Relaxed surfaces of Ga3Zr8Ge11TeAs (Amm2)

Miller indices refer to the conventional cell with roughly a = 3.8 Å, b = 3.8 Å, c = 61.8 Å. A slab's termination, or an adsorbate's site, needn't be the most stable one. Unless it was free, the lattice is the bulk crystal's, which may come from another functional.

A (111) slab (4 As, 12 Ga, 44 Ge, 4 Te and 32 Zr atoms), relaxed in r2SCAN with the first 36 atoms held:
96
Lattice="5.3659 0 0 -1.3508 31.2444 0 0 0 25.5166" pbc="T T F"
As 2.702 20.444 10.741
Zr 0.019 21.33 10.779
Zr 2.702 25.72 10.968
Ge 0.019 26.499 11.001
Ga 0.019 31.067 11.197
Ga 2.702 31.081 11.198
Ge 4.052 4.457 11.397
Zr 1.369 5.134 11.426
Zr 4.052 9.596 11.617
Ge 1.369 10.177 11.642
Ge 1.369 14.934 11.847
Ge 4.052 14.943 11.847
Ge 1.369 23.481 12.214
Ge 4.052 23.462 12.213
Ge 4.052 28.324 12.422
Zr 1.369 28.721 12.439
Zr 0.037 2.045 12.636
Ge 2.72 2.513 12.656
Ga 0.037 7.285 12.861
Ge 2.72 7.298 12.861
Ge 0.037 11.924 13.06
Zr 2.72 12.688 13.093
Zr 0.037 17.032 13.28
Te 2.72 18.206 13.33
As 0.037 20.329 13.421
Zr 2.72 21.215 13.459
Zr 0.037 25.605 13.648
Ge 2.72 26.384 13.682
Ga 0.037 30.966 13.878
Ga 2.72 30.952 13.878
Ge 1.388 4.342 14.077
Zr 4.071 5.018 14.106
Zr 1.388 9.481 14.298
Ge 4.071 10.062 14.323
Ge 1.388 14.828 14.528
Ge 4.071 14.819 14.527
Te 2.712 18.209 7.494
Ge 0.071 12.093 7.604
Ge 3.069 7.783 7.677
Ga 0.699 6.938 7.798
Zr 2.751 12.817 7.981
Zr 0.028 17.377 8.117
As 0.027 20.431 8.052
Ge 2.691 26.685 8.207
Zr 2.708 21.181 8.359
Zr 0.011 25.931 8.479
Ge 1.359 4.457 8.608
Ge 4.049 10.309 8.641
Ga -0.003 31.156 8.63
Ga 2.693 31.217 8.641
Zr 4.016 5.251 8.859
Zr 1.382 9.741 8.958
Ge 1.373 15.064 9.141
Ge 4.062 15.068 9.124
Ge 1.316 28.519 9.297
Ge 4.024 23.587 9.418
Ge -0.045 2.555 9.525
Ge 1.345 23.578 9.507
Zr 4.002 28.818 9.711
Zr 2.655 2.179 9.916
Ga 2.702 7.389 10.212
Ge 0.005 7.442 10.26
Ge 2.753 11.991 10.47
Zr 0.052 12.771 10.454
Zr 2.716 17.208 10.566
Te 0.031 18.361 10.704
Ge 4.056 23.424 14.763
Ge 1.374 23.348 14.879
Ge 1.369 28.174 15.057
Zr 4.069 28.578 15.138
Zr 2.759 1.985 15.337
Ge 0.05 2.4 15.281
Ga 2.753 7.19 15.553
Zr 0.12 12.458 15.73
Ge 0.08 7.207 15.803
Zr 2.748 16.814 15.939
Zr 0.053 21.045 15.936
Ge 2.802 11.962 16.091
Te 0.07 17.984 16.286
As 2.746 20.56 16.34
Zr 2.771 25.47 16.298
Ge 0.089 26.112 16.601
Ga 0.113 30.842 16.605
Zr 1.373 4.786 16.667
Ga 2.793 30.834 16.681
Zr 4.131 9.459 16.853
Ge 4.047 4.315 16.971
Ge 1.435 10.118 17.133
Ge 4.06 14.503 17.074
Ge 1.384 14.621 17.077
Ge 3.77 22.901 17.212
Ge 1.145 23.414 17.474
Zr 1.407 28.407 17.654
Zr 0.062 1.934 17.859
Ge 4.061 27.719 17.895
Ge 2.729 2.553 18.173

A (019) slab (4 As, 12 Ga, 44 Ge, 4 Te and 32 Zr atoms), relaxed in r2SCAN with the first 39 atoms held:
96
Lattice="3.7811 0 0 0 35.6085 0 0 0 28.9137" pbc="T T F"
Zr 0 35.444 11.936
Ge 1.891 7.676 11.975
Zr 1.891 23.357 12.055
Ge 1.891 11.19 12.219
Ga 0 2.74 12.513
Zr 0 18.629 12.478
Ge 1.891 26.527 12.486
Zr 1.891 14.044 12.823
Ge 1.891 29.919 12.796
Ge 0 6.024 12.882
Ge 0 21.429 13.113
Zr 0 9.276 13.269
Ge 0 24.944 13.355
Zr 1.891 32.784 13.395
Ge 1.891 0.341 13.83
Ge 0 12.122 13.878
Zr 0 27.953 13.875
As 0 15.737 14.066
Ga 1.891 3.668 14.175
Ga 0 30.847 14.459
Zr 1.891 6.592 14.742
Te 1.891 18.516 14.712
Ge 0 34.294 14.738
Ge 1.891 22.353 14.777
Zr 0 1.667 15.273
Ge 1.891 9.508 15.313
Zr 1.891 25.189 15.393
Ge 1.891 13.022 15.556
Zr 0 20.461 15.816
Ge 1.891 28.359 15.824
Ga 0 4.572 15.851
Ge 1.891 31.751 16.134
Ge 0 7.856 16.22
Zr 1.891 15.876 16.161
Ge 0 23.261 16.451
Zr 0 11.107 16.607
Ge 0 26.776 16.693
Zr 1.891 34.616 16.733
Ge 1.891 2.173 17.167
Te 1.891 14.736 7.713
Ga 1.891 35.411 7.767
Ge 1.891 18.717 8.088
Zr 1.891 2.892 8.239
Ge 1.891 5.772 8.411
Zr 0 33.49 8.623
Ge 1.891 9.59 8.849
Zr 1.891 21.395 8.926
Ge 1.891 24.417 8.966
Ga 0 0.931 9.054
Zr 0 16.531 9.088
Ge 0 4.403 9.444
Ge 1.891 28.239 9.522
Zr 1.891 12.439 9.658
Ge 0 19.434 9.688
Zr 0 7.517 9.943
Ge 0 23.135 9.982
Zr 1.891 30.978 10.075
Ge 0 10.336 10.421
Zr 0 26.117 10.489
Ge 1.891 34.105 10.456
As 0 14.024 10.73
Ga 1.891 1.847 10.834
Ga 0 29.014 11.122
Te 1.891 16.68 11.346
Zr 1.891 4.773 11.388
Ge 0 32.451 11.416
Ge 1.891 20.505 11.498
Ge 0 13.952 17.177
Zr 0 29.775 17.227
As 0 17.589 17.388
Ga 1.891 5.394 17.558
Ga 0 32.665 17.762
Te 1.891 20.366 18.046
Ge 0 0.492 18.096
Zr 1.891 8.475 18.125
Ge 1.891 24.205 18.23
Zr 0 3.445 18.648
Ge 1.891 11.358 18.662
Zr 1.891 27.012 18.712
Ga 0 6.421 18.933
Ge 1.891 14.953 18.979
Zr 0 22.25 19.098
Ge 1.891 30.007 19.229
Zr 1.891 17.772 19.407
Ge 0 10.08 19.701
Ge 1.891 33.522 19.651
Zr 0 13.044 19.764
Ge 0 24.98 19.818
Zr 1.891 0.962 20.008
Ge 0 28.689 20.248
Zr 0 31.602 20.349
As 0 19.704 20.404
Ge 0 15.699 20.586
Ge 1.891 3.987 20.713
Ga 0 34.582 20.917
Ge 0 2.562 21.518
